Relaxed structures from a DFT study of HfCp(NMe2)3 adsorbed on bare RuAl(110)

They can include metastable forms and reference structures, such as a clean host or a free molecule. Learned potentials proposed many of the starting structures, and made any amorphous part.

A slab (Al32C11H23HfN3Ru32), relaxed in r2SCAN+rVV10 with the first 32 atoms held:
102
Lattice="11.9071 0 0 -5.9535 8.4196 0 0 0 30" pbc="T T F"
Al 1.488 0 5
Al 4.465 0 5
Al 7.442 0 5
Al 10.419 0 5
Ru 0 2.105 5
Ru 2.977 2.105 5
Ru 5.954 2.105 5
Ru 8.93 2.105 5
Al -1.488 4.21 5
Al 1.488 4.21 5
Al 4.465 4.21 5
Al 7.442 4.21 5
Ru -2.977 6.315 5
Ru 0 6.315 5
Ru 2.977 6.315 5
Ru 5.954 6.315 5
Ru 0 0 7.105
Ru 2.977 0 7.105
Ru 5.954 0 7.105
Ru 8.93 0 7.105
Al -1.488 2.105 7.105
Al 1.488 2.105 7.105
Al 4.465 2.105 7.105
Al 7.442 2.105 7.105
Ru -2.977 4.21 7.105
Ru 0 4.21 7.105
Ru 2.977 4.21 7.105
Ru 5.954 4.21 7.105
Al -4.465 6.315 7.105
Al -1.488 6.315 7.105
Al 1.488 6.315 7.105
Al 4.465 6.315 7.105
Al 7.443 0.01 9.249
Al 10.398 0.005 9.172
Ru 0.007 2.105 9.179
Ru 2.975 2.111 9.171
Ru 5.964 2.128 9.174
Ru 8.918 2.137 9.183
Al -1.453 4.219 9.212
Al 4.452 4.223 9.219
Al 7.429 4.234 9.202
Ru -2.971 6.312 9.198
Ru 0.025 6.305 9.222
Ru 2.949 6.305 9.218
Ru 5.95 6.32 9.193
Al -4.462 8.415 9.169
Al -1.475 8.418 9.164
Al 1.485 4.202 9.279
Al 1.507 2.099 11.22
Al 4.489 2.058 11.177
Al 10.4 2.076 11.197
Al 4.418 6.344 11.248
Ru -5.938 8.409 11.247
Ru -2.98 8.392 11.246
Al 7.424 2.108 11.252
Ru -2.97 4.226 11.259
Ru 5.936 4.233 11.321
Al -1.442 6.294 11.279
Al 1.488 6.276 11.349
Al 7.439 6.311 11.297
Ru 8.939 0.013 11.395
Ru -0.034 8.411 11.385
Ru -0.034 4.133 11.526
Ru 3.057 4.146 11.482
C 6.659 0.817 13.318
C 8.145 0.838 13.321
H 5.642 3.927 13.345
C 0.277 7.873 13.475
C 2.663 7.906 13.488
N 3.513 3.831 13.636
H 4.015 1.744 13.734
H 6.117 1.651 13.747
H 8.654 1.695 13.748
N -0.299 3.733 13.72
H -2.368 4.229 13.73
H 0.392 1.727 13.773
H 10.558 1.886 13.824
C 1.479 7.014 13.815
Hf 1.574 4.735 13.855
H 4.85 5.457 13.864
C 4.816 4.375 13.98
H -0.661 7.663 13.977
H 3.603 7.725 14
H 2.359 2.122 14.127
H -1.284 5.561 14.147
C -0.415 2.344 14.172
C 3.381 2.495 14.23
C -1.433 4.486 14.267
H 1.456 6.908 14.924
H 5.103 4.122 15.011
H -0.403 2.284 15.267
H 3.626 2.529 15.299
H -1.58 4.267 15.334
H 3.369 5.806 15.672
N 1.621 4.637 15.939
C 2.771 5.344 16.467
H -0.056 3.607 16.672
C 0.846 4.102 17.028
H 3.448 4.684 17.034
H 2.469 6.162 17.143
H 1.417 3.367 17.62
H 0.531 4.893 17.728

A slab (Al32C11H23HfN3Ru32), relaxed in r2SCAN+rVV10 with the first 32 atoms held:
102
Lattice="11.9071 0 0 -5.9535 8.4196 0 0 0 30" pbc="T T F"
Al 1.488 0 5
Al 4.465 0 5
Al 7.442 0 5
Al 10.419 0 5
Ru 0 2.105 5
Ru 2.977 2.105 5
Ru 5.954 2.105 5
Ru 8.93 2.105 5
Al -1.488 4.21 5
Al 1.488 4.21 5
Al 4.465 4.21 5
Al 7.442 4.21 5
Ru -2.977 6.315 5
Ru 0 6.315 5
Ru 2.977 6.315 5
Ru 5.954 6.315 5
Ru 0 0 7.105
Ru 2.977 0 7.105
Ru 5.954 0 7.105
Ru 8.93 0 7.105
Al -1.488 2.105 7.105
Al 1.488 2.105 7.105
Al 4.465 2.105 7.105
Al 7.442 2.105 7.105
Ru -2.977 4.21 7.105
Ru 0 4.21 7.105
Ru 2.977 4.21 7.105
Ru 5.954 4.21 7.105
Al -4.465 6.315 7.105
Al -1.488 6.315 7.105
Al 1.488 6.315 7.105
Al 4.465 6.315 7.105
Al 1.501 0.006 9.172
Al 4.466 0.006 9.191
Al 7.425 0.017 9.208
Al 10.424 0.004 9.194
Ru 0.013 2.121 9.184
Ru 2.973 2.129 9.194
Ru 5.946 2.126 9.194
Ru 8.92 2.106 9.185
Al -1.476 4.202 9.231
Al 4.437 4.224 9.229
Al 7.45 4.208 9.227
Ru -2.977 6.303 9.179
Ru 0.002 6.3 9.184
Ru 2.96 6.312 9.19
Ru 5.965 6.308 9.173
Al 1.49 4.21 9.262
Al 10.427 2.03 11.205
Al 4.481 2.095 11.225
Al 1.508 2.151 11.243
Al 1.444 6.238 11.238
Al -1.482 6.319 11.194
Al 4.467 6.36 11.183
Ru 8.918 0.033 11.283
Al 7.426 2.154 11.277
Ru -2.924 4.188 11.333
Ru 5.911 4.228 11.301
Al 7.474 6.267 11.284
Ru -5.866 8.396 11.258
Ru -2.975 8.414 11.308
Ru 0.071 8.381 11.417
Ru -0.054 4.168 11.526
Ru 3.012 4.23 11.552
H 4.459 0.338 12.282
H 3.156 7.683 13.088
C 0.843 7.522 13.172
H -2.632 3.833 13.308
H 5.486 4.449 13.47
C 2.2 7.495 13.635
H -1.177 1.942 13.691
N -0.519 3.97 13.677
N 3.381 4.221 13.74
H -2.016 5.477 13.779
H 4.603 5.959 13.847
H 4.411 2.368 13.863
C -1.884 4.412 13.937
H 0.548 2.148 13.978
H 2.656 2.231 13.991
Hf 1.361 5.094 14.029
C 4.638 4.891 14.058
C -0.429 2.584 14.18
C 3.509 2.848 14.268
C 0.067 7.216 14.35
H -1.012 7.188 14.38
H -2.21 4.171 14.96
C 2.249 7.24 15.028
H 4.918 4.751 15.113
H -0.612 2.545 15.257
H 3.595 2.857 15.359
C 0.915 7.099 15.47
H 3.139 7.183 15.638
N 1.339 4.312 15.995
H -0.758 4.281 16.264
H 3.399 4.656 16.327
H 0.606 6.909 16.487
C 0.164 4.236 16.837
C 2.47 4.519 16.876
H 0.151 3.312 17.437
H 2.333 5.413 17.511
H 2.607 3.668 17.561
H 0.13 5.07 17.56

A slab (Al32C11H23HfN3Ru32), relaxed in r2SCAN+rVV10 with the first 32 atoms held:
102
Lattice="11.9071 0 0 -5.9535 8.4196 0 0 0 30" pbc="T T F"
Al 1.488 0 5
Al 4.465 0 5
Al 7.442 0 5
Al 10.419 0 5
Ru 0 2.105 5
Ru 2.977 2.105 5
Ru 5.954 2.105 5
Ru 8.93 2.105 5
Al -1.488 4.21 5
Al 1.488 4.21 5
Al 4.465 4.21 5
Al 7.442 4.21 5
Ru -2.977 6.315 5
Ru 0 6.315 5
Ru 2.977 6.315 5
Ru 5.954 6.315 5
Ru 0 0 7.105
Ru 2.977 0 7.105
Ru 5.954 0 7.105
Ru 8.93 0 7.105
Al -1.488 2.105 7.105
Al 1.488 2.105 7.105
Al 4.465 2.105 7.105
Al 7.442 2.105 7.105
Ru -2.977 4.21 7.105
Ru 0 4.21 7.105
Ru 2.977 4.21 7.105
Ru 5.954 4.21 7.105
Al -4.465 6.315 7.105
Al -1.488 6.315 7.105
Al 1.488 6.315 7.105
Al 4.465 6.315 7.105
Al 1.487 0.008 9.204
Al 10.408 0.002 9.23
Ru 0.007 2.107 9.173
Ru 2.986 2.124 9.201
Ru 5.962 2.088 9.19
Ru 8.919 2.085 9.173
Al -1.504 4.21 9.203
Al 1.486 4.21 9.201
Al 4.46 4.212 9.221
Al 7.442 4.207 9.176
Ru -2.984 6.323 9.166
Ru -0.003 6.318 9.189
Ru 2.983 6.318 9.207
Ru 5.948 6.324 9.185
Al -1.475 8.411 9.215
Al 1.492 8.409 9.268
Al 7.453 2.017 11.245
Al 1.504 2.071 11.237
Al 4.476 2.076 11.205
Al -1.502 2.177 11.183
Al -1.515 6.27 11.23
Al 4.473 6.279 11.23
Al 1.513 6.386 11.2
Ru 11.883 0.019 11.314
Ru 0.009 4.192 11.288
Ru 5.998 4.188 11.294
Ru 8.843 4.228 11.278
Al -4.486 6.356 11.275
Ru -2.969 8.404 11.27
Ru -0.032 8.356 11.484
Ru 2.902 4.234 11.639
Ru 3.086 8.415 11.565
H 4.568 3.697 12.195
H 4.939 0.364 13.017
H -0.194 0.421 13.236
H -0.162 4.766 13.173
N 1.946 5.11 13.5
N 9.607 0.397 13.705
C 3.074 4.328 13.735
C 5.706 0.081 13.831
H -1.461 2.345 13.765
H 0.81 3.329 13.772
C 0.692 4.412 13.818
H 8.694 2.316 13.87
H 5.095 7.25 13.855
C 5.019 8.33 13.931
Hf 2.012 7.42 14.034
H 3.96 4.855 14.072
C 9.592 1.79 14.181
H 6.74 2.003 14.208
H 2.905 3.369 14.223
H -1.03 6.503 14.419
C 6.48 1.018 14.564
C -0.428 7.362 14.674
H 0.345 4.677 14.825
H 11.354 0.21 14.916
H 9.678 1.835 15.276
N 3.082 6.671 15.705
C 6.816 0.45 15.806
H 2.145 4.773 15.907
C 0.26 7.588 15.879
H 9.838 0.14 16.23
C 2.774 5.468 16.455
H 7.424 0.907 16.573
C 3.732 7.567 16.643
H 3.689 4.924 16.739
H 0.344 6.9 16.708
H 4.712 7.18 16.962
H 2.251 5.707 17.397
H 3.13 7.69 17.561

A slab (Al32C11H23HfN3Ru32), relaxed in r2SCAN+rVV10 with the first 32 atoms held:
102
Lattice="11.9071 0 0 -5.9535 8.4196 0 0 0 30" pbc="T T F"
Al 1.488 0 5
Al 4.465 0 5
Al 7.442 0 5
Al 10.419 0 5
Ru 0 2.105 5
Ru 2.977 2.105 5
Ru 5.954 2.105 5
Ru 8.93 2.105 5
Al -1.488 4.21 5
Al 1.488 4.21 5
Al 4.465 4.21 5
Al 7.442 4.21 5
Ru -2.977 6.315 5
Ru 0 6.315 5
Ru 2.977 6.315 5
Ru 5.954 6.315 5
Ru 0 0 7.105
Ru 2.977 0 7.105
Ru 5.954 0 7.105
Ru 8.93 0 7.105
Al -1.488 2.105 7.105
Al 1.488 2.105 7.105
Al 4.465 2.105 7.105
Al 7.442 2.105 7.105
Ru -2.977 4.21 7.105
Ru 0 4.21 7.105
Ru 2.977 4.21 7.105
Ru 5.954 4.21 7.105
Al -4.465 6.315 7.105
Al -1.488 6.315 7.105
Al 1.488 6.315 7.105
Al 4.465 6.315 7.105
Al 1.488 0.012 9.203
Al 7.455 0.011 9.196
Al 10.405 0.018 9.207
Ru -0.002 2.113 9.202
Ru 2.98 2.103 9.197
Ru 5.953 2.11 9.218
Ru 8.931 2.119 9.195
Al -1.517 4.213 9.212
Al 1.51 4.194 9.204
Al 4.455 4.197 9.232
Ru -2.967 6.304 9.175
Ru -0.001 6.307 9.182
Ru 2.95 6.311 9.164
Ru 5.976 6.312 9.167
Al -1.494 8.418 9.192
Al 7.439 4.207 9.266
Al 4.457 6.312 11.041
Al 7.461 2.125 11.244
Al 10.406 2.092 11.249
Ru -0.003 4.196 11.248
Al -4.414 6.289 11.193
Ru 2.984 0.001 11.3
Al 1.492 2.096 11.289
Al 4.468 2.094 11.268
Al -1.495 6.31 11.251
Al 1.48 6.282 11.258
Ru 0.019 8.378 11.263
Ru 5.917 8.417 11.319
Ru 2.962 4.211 11.413
Ru 2.953 8.409 11.382
Ru 5.897 4.242 11.475
Ru -2.934 4.198 11.57
H 5.713 3.082 12.635
C 4.938 5.542 12.979
C 4.862 7.024 13.024
H 5.785 7.662 13.137
C 3.648 5.109 13.505
C 3.59 7.412 13.592
H -4.14 7.821 13.748
N -2.742 4.008 13.76
H 3.429 4.085 13.808
H -0.717 4.608 13.927
Hf 7.071 4.584 13.948
C 2.883 6.233 13.895
H 8.691 1.958 13.968
H -1.485 2.308 14.012
H -1.897 5.934 14.035
H 3.363 8.393 13.992
H 6.667 1.388 14.11
C 9.43 2.676 14.319
C -1.711 4.897 14.311
H 1.914 6.194 14.377
H 5.041 1.459 14.781
C -4.133 7.61 14.824
C 6.088 1.745 14.967
N 6.217 3.175 15.147
N 7.484 6.222 15.1
H -3.134 7.884 15.198
H -4.857 8.29 15.301
H 9.404 2.71 15.418
H -1.688 4.824 15.408
H 6.431 1.193 15.855
H 4.329 3.302 16.083
C 5.365 3.639 16.229
H 5.343 4.731 16.278
C -4.163 5.928 16.501
H 7.663 4.857 16.709
H -3.147 6.24 16.784
H 5.702 3.263 17.207
H 7.042 6.451 17.169

A slab (Al32C11H23HfN3Ru32), relaxed in rev-vdW-DF2 with the first 32 atoms held:
102
Lattice="11.9714 0 0 -5.9857 8.465 0 0 0 30.162" pbc="T T F"
Al 1.496 0 5.027
Al 4.489 0 5.027
Al 7.482 0 5.027
Al 10.475 0 5.027
Ru 0 2.116 5.027
Ru 2.993 2.116 5.027
Ru 5.986 2.116 5.027
Ru 8.978 2.116 5.027
Al -1.496 4.233 5.027
Al 1.496 4.233 5.027
Al 4.489 4.233 5.027
Al 7.482 4.233 5.027
Ru -2.993 6.349 5.027
Ru 0 6.349 5.027
Ru 2.993 6.349 5.027
Ru 5.986 6.349 5.027
Ru 0 0 7.143
Ru 2.993 0 7.143
Ru 5.986 0 7.143
Ru 8.978 0 7.143
Al -1.496 2.116 7.143
Al 1.496 2.116 7.143
Al 4.489 2.116 7.143
Al 7.482 2.116 7.143
Ru -2.993 4.233 7.143
Ru 0 4.233 7.143
Ru 2.993 4.233 7.143
Ru 5.986 4.233 7.143
Al -4.489 6.349 7.143
Al -1.496 6.349 7.143
Al 1.496 6.349 7.143
Al 4.489 6.349 7.143
Al 10.451 0.004 9.222
Ru 0.008 2.118 9.227
Ru 2.989 2.123 9.22
Ru 5.993 2.139 9.221
Ru 8.97 2.146 9.227
Al 7.473 4.254 9.24
Ru -2.987 6.347 9.245
Ru 5.981 6.352 9.242
Al -4.486 8.46 9.21
Al -1.48 8.464 9.216
Al 7.484 0.011 9.295
Al -1.458 4.242 9.259
Al 1.494 4.226 9.332
Al 4.467 4.245 9.262
Ru 0.025 6.34 9.269
Ru 2.967 6.339 9.265
Al 1.511 2.112 11.298
Al 4.508 2.066 11.256
Al 7.47 2.126 11.308
Al 10.459 2.084 11.27
Ru -2.985 4.251 11.306
Ru 5.972 4.253 11.346
Al 4.441 6.378 11.328
Ru -5.966 8.45 11.29
Ru -3.005 8.436 11.29
Ru 8.984 0.011 11.45
Al -1.449 6.339 11.354
Al 1.499 6.314 11.41
Al 7.479 6.342 11.382
Ru -0.024 8.459 11.435
Ru 3.071 4.172 11.545
Ru -0.037 4.162 11.581
C 6.701 0.821 13.379
C 8.191 0.837 13.384
H 5.636 4.03 13.437
C 0.278 7.92 13.54
C 2.672 7.945 13.555
N 3.504 3.858 13.709
H -2.412 4.26 13.747
H 6.158 1.666 13.808
H 8.707 1.698 13.815
H 4.087 1.783 13.81
H 10.618 1.895 13.842
N -0.33 3.773 13.783
H 0.403 1.772 13.865
Hf 1.559 4.77 13.922
C 1.481 7.059 13.886
H 4.795 5.532 13.97
H -0.668 7.713 14.046
C 4.791 4.439 14.081
H 3.619 7.759 14.071
H 2.393 2.095 14.152
C -0.438 2.377 14.232
H -1.336 5.605 14.2
C 3.402 2.51 14.293
C -1.483 4.52 14.311
H 1.456 6.959 15.003
H 5.069 4.185 15.123
H -0.472 2.314 15.335
H 3.616 2.545 15.378
H -1.655 4.294 15.381
H 3.371 5.869 15.809
N 1.609 4.691 16.02
C 2.741 5.405 16.587
H -0.095 3.649 16.707
C 0.795 4.161 17.09
H 3.401 4.744 17.188
H 2.409 6.23 17.255
H 1.355 3.433 17.717
H 0.447 4.964 17.774

A slab (Al32C11H23HfN3Ru32), relaxed in vdW-DF2 with the first 32 atoms held:
102
Lattice="12.2309 0 0 -6.1155 8.6486 0 0 0 30.816" pbc="T T F"
Al 1.528 0 5.136
Al 4.586 0 5.136
Al 7.644 0 5.136
Al 10.702 0 5.136
Ru 0 2.162 5.136
Ru 3.058 2.162 5.136
Ru 6.116 2.162 5.136
Ru 9.173 2.162 5.136
Al -1.529 4.324 5.136
Al 1.529 4.324 5.136
Al 4.586 4.324 5.136
Al 7.644 4.324 5.136
Ru -3.058 6.487 5.136
Ru 0 6.487 5.136
Ru 3.058 6.487 5.136
Ru 6.116 6.487 5.136
Ru 0 0 7.298
Ru 3.058 0 7.298
Ru 6.116 0 7.298
Ru 9.173 0 7.298
Al -1.528 2.162 7.298
Al 1.529 2.162 7.298
Al 4.586 2.162 7.298
Al 7.644 2.162 7.298
Ru -3.058 4.324 7.298
Ru 0 4.324 7.298
Ru 3.058 4.324 7.298
Ru 6.116 4.324 7.298
Al -4.586 6.487 7.298
Al -1.528 6.487 7.298
Al 1.529 6.487 7.298
Al 4.586 6.487 7.298
Al 10.676 0 9.439
Ru 0.006 2.172 9.429
Ru 3.052 2.172 9.428
Ru 6.114 2.171 9.414
Ru 9.174 2.172 9.412
Al 7.644 4.34 9.418
Ru -3.052 6.488 9.435
Ru 6.109 6.488 9.433
Al -4.587 8.646 9.409
Al -1.506 8.646 9.437
Al 7.645 0 9.524
Al -1.493 4.331 9.461
Al 1.529 4.319 9.542
Al 4.553 4.331 9.459
Ru 0.013 6.476 9.459
Ru 3.046 6.477 9.455
Al 4.602 2.114 11.507
Al 10.683 2.126 11.503
Al 1.534 2.187 11.54
Al 7.644 2.197 11.476
Ru -3.053 4.349 11.546
Ru 6.113 4.346 11.545
Ru -6.094 8.642 11.546
Ru -3.082 8.634 11.545
Al 1.535 6.418 11.562
Al -1.494 6.508 11.582
Al 4.549 6.521 11.572
Al 7.642 6.487 11.611
Ru -0.001 8.642 11.748
Ru 9.166 0 11.761
Ru 3.137 4.281 11.848
Ru -0.056 4.283 11.868
C 6.879 0.855 13.828
C 8.36 0.86 13.839
H 6.32 1.741 14.087
H 8.91 1.753 14.096
H 5.609 4.278 14.076
C 0.314 8.175 14.053
C 2.703 8.185 14.073
H -1.325 2.034 14.238
N -0.374 3.959 14.213
N 3.48 4.013 14.154
H -2.48 4.384 14.183
H 0.423 1.981 14.352
H 4.287 2.028 14.366
H 2.539 2.111 14.447
Hf 1.533 4.979 14.36
H 4.7 5.747 14.447
C 1.508 7.306 14.441
H -0.666 7.97 14.464
H 3.683 7.989 14.492
C 4.733 4.671 14.621
H -1.455 5.769 14.572
C -0.456 2.542 14.666
C 3.451 2.635 14.73
C -1.569 4.694 14.721
H 1.484 7.307 15.549
H 4.896 4.489 15.691
H -0.54 2.481 15.757
H 3.504 2.682 15.826
H -1.724 4.505 15.791
H 3.334 6.1 16.43
N 1.563 4.903 16.49
H -0.175 3.846 17.102
C 2.675 5.612 17.151
C 0.69 4.347 17.529
H 3.293 4.934 17.759
H 2.295 6.4 17.822
H 1.222 3.616 18.16
H 0.318 5.137 18.201

A slab (Al32C11H23HfN3Ru32), relaxed in rev-vdW-DF2 with the first 32 atoms held:
102
Lattice="11.9714 0 0 -5.9857 8.465 0 0 0 30.162" pbc="T T F"
Al 1.496 0 5.027
Al 4.489 0 5.027
Al 7.482 0 5.027
Al 10.475 0 5.027
Ru 0 2.116 5.027
Ru 2.993 2.116 5.027
Ru 5.986 2.116 5.027
Ru 8.978 2.116 5.027
Al -1.496 4.233 5.027
Al 1.496 4.233 5.027
Al 4.489 4.233 5.027
Al 7.482 4.233 5.027
Ru -2.993 6.349 5.027
Ru 0 6.349 5.027
Ru 2.993 6.349 5.027
Ru 5.986 6.349 5.027
Ru 0 0 7.143
Ru 2.993 0 7.143
Ru 5.986 0 7.143
Ru 8.978 0 7.143
Al -1.496 2.116 7.143
Al 1.496 2.116 7.143
Al 4.489 2.116 7.143
Al 7.482 2.116 7.143
Ru -2.993 4.233 7.143
Ru 0 4.233 7.143
Ru 2.993 4.233 7.143
Ru 5.986 4.233 7.143
Al -4.489 6.349 7.143
Al -1.496 6.349 7.143
Al 1.496 6.349 7.143
Al 4.489 6.349 7.143
Al 1.491 0.011 9.246
Al 7.494 0.012 9.241
Ru 2.996 2.114 9.245
Ru 8.979 2.13 9.244
Al 1.519 4.216 9.247
Ru -2.984 6.338 9.226
Ru -0.002 6.337 9.231
Ru 2.964 6.344 9.207
Ru 6.01 6.343 9.212
Al -1.498 8.464 9.231
Al 10.463 0.017 9.251
Ru -0.002 2.123 9.252
Ru 5.986 2.126 9.268
Al -1.531 4.234 9.26
Al 4.48 4.22 9.278
Al 7.482 4.23 9.319
Al 4.481 6.347 11.097
Ru 3.005 0.005 11.333
Al 4.492 2.108 11.342
Al 7.503 2.133 11.32
Al 10.463 2.107 11.328
Ru -0.002 4.223 11.29
Al -4.442 6.329 11.27
Al -1.502 6.344 11.33
Al 1.49 6.323 11.342
Ru 0.013 8.426 11.307
Ru 11.937 0 11.37
Al 1.498 2.108 11.376
Ru 2.973 8.454 11.42
Ru 2.976 4.234 11.451
Ru 5.929 4.272 11.527
Ru -2.953 4.224 11.63
H 5.739 3.105 12.704
C 4.983 5.578 13.051
C 4.903 7.063 13.092
H 5.823 7.716 13.211
C 3.674 5.14 13.546
C 3.613 7.455 13.631
N -2.756 4.057 13.828
H 3.45 4.113 13.864
C 2.896 6.269 13.921
H -4.151 7.747 13.87
H 8.833 1.976 14.018
Hf 7.092 4.572 14.028
H -0.746 4.731 14.014
H 6.842 1.345 14.148
H -1.413 2.412 14.081
H -1.979 6.027 14.09
H 3.386 8.435 14.053
C 9.539 2.732 14.384
C -1.761 4.992 14.385
H 1.915 6.228 14.395
H 5.192 1.313 14.796
C 6.224 1.666 15.004
C -4.213 7.566 14.958
N 6.262 3.105 15.189
N 7.458 6.18 15.256
H -3.234 7.864 15.389
H -4.976 8.26 15.371
H 9.503 2.757 15.491
H -1.753 4.932 15.492
H 6.586 1.128 15.904
H 4.306 3.136 16.01
C 5.323 3.522 16.223
H 5.247 4.62 16.28
C 7.626 5.923 16.681
H 7.518 4.853 16.916
H -3.337 6.235 17.021
H 5.619 3.148 17.224
H 6.888 6.482 17.293

A slab (Al32C11H23HfN3Ru32), relaxed in vdW-DF2 with the first 32 atoms held:
102
Lattice="12.2309 0 0 -6.1155 8.6486 0 0 0 30.816" pbc="T T F"
Al 1.528 0 5.136
Al 4.586 0 5.136
Al 7.644 0 5.136
Al 10.702 0 5.136
Ru 0 2.162 5.136
Ru 3.058 2.162 5.136
Ru 6.116 2.162 5.136
Ru 9.173 2.162 5.136
Al -1.529 4.324 5.136
Al 1.529 4.324 5.136
Al 4.586 4.324 5.136
Al 7.644 4.324 5.136
Ru -3.058 6.487 5.136
Ru 0 6.487 5.136
Ru 3.058 6.487 5.136
Ru 6.116 6.487 5.136
Ru 0 0 7.298
Ru 3.058 0 7.298
Ru 6.116 0 7.298
Ru 9.173 0 7.298
Al -1.528 2.162 7.298
Al 1.529 2.162 7.298
Al 4.586 2.162 7.298
Al 7.644 2.162 7.298
Ru -3.058 4.324 7.298
Ru 0 4.324 7.298
Ru 3.058 4.324 7.298
Ru 6.116 4.324 7.298
Al -4.586 6.487 7.298
Al -1.528 6.487 7.298
Al 1.529 6.487 7.298
Al 4.586 6.487 7.298
Al 7.64 0 9.42
Al 10.698 0.007 9.414
Ru 0.003 2.176 9.423
Ru 3.057 2.163 9.426
Ru 9.174 2.183 9.424
Al 1.559 4.314 9.424
Ru -3.053 6.46 9.437
Ru 0 6.467 9.431
Ru 3.05 6.474 9.442
Al -4.584 8.645 9.425
Al -1.529 8.641 9.422
Ru 6.115 2.186 9.459
Al -1.565 4.326 9.46
Al 4.576 4.322 9.507
Al 7.64 4.332 9.527
Ru 6.11 6.474 9.47
Ru 9.155 0.047 11.549
Ru -0.01 0.055 11.544
Al 4.577 2.137 11.547
Al -1.516 2.184 11.547
Al 7.643 2.19 11.527
Ru 0.035 4.313 11.521
Al -4.542 6.449 11.535
Al 4.554 6.521 11.529
Al 1.551 2.143 11.596
Al -1.529 6.451 11.583
Al 1.54 6.483 11.6
Ru -3.045 8.637 11.566
Ru 0.006 8.599 11.557
Ru 3.013 4.291 11.72
Ru 6.066 4.344 11.846
Ru -3.014 4.297 11.891
H 6.115 3.092 12.971
C 4.921 5.406 13.465
H 5.578 7.545 13.827
C 4.805 6.791 13.91
C 3.699 4.767 13.983
H 3.61 3.7 14.157
N 9.337 3.973 14.218
H 8.957 1.859 14.279
H -4.578 7.899 14.267
H -1.57 2.295 14.44
Hf 7.214 4.617 14.442
H -0.855 4.581 14.46
H 6.875 1.401 14.641
H -2.033 5.905 14.565
C 9.638 2.593 14.71
C 2.951 5.732 14.734
C 3.613 6.958 14.685
C -1.852 4.864 14.823
H 3.303 7.879 15.159
H 5.252 1.416 15.337
H 2.034 5.523 15.269
C -4.46 7.701 15.333
C 6.295 1.731 15.504
N 7.623 6.271 15.636
H -3.457 8.06 15.617
N 6.384 3.188 15.693
H 9.552 2.553 15.805
H -1.858 4.767 15.918
H -5.197 8.312 15.88
H 6.668 1.192 16.388
H 4.498 3.273 16.679
C 5.534 3.611 16.826
H 5.508 4.699 16.918
C 7.943 6.029 17.059
H 7.922 4.963 17.297
H -3.283 6.404 17.301
H 7.23 6.539 17.724
H 5.895 3.191 17.776
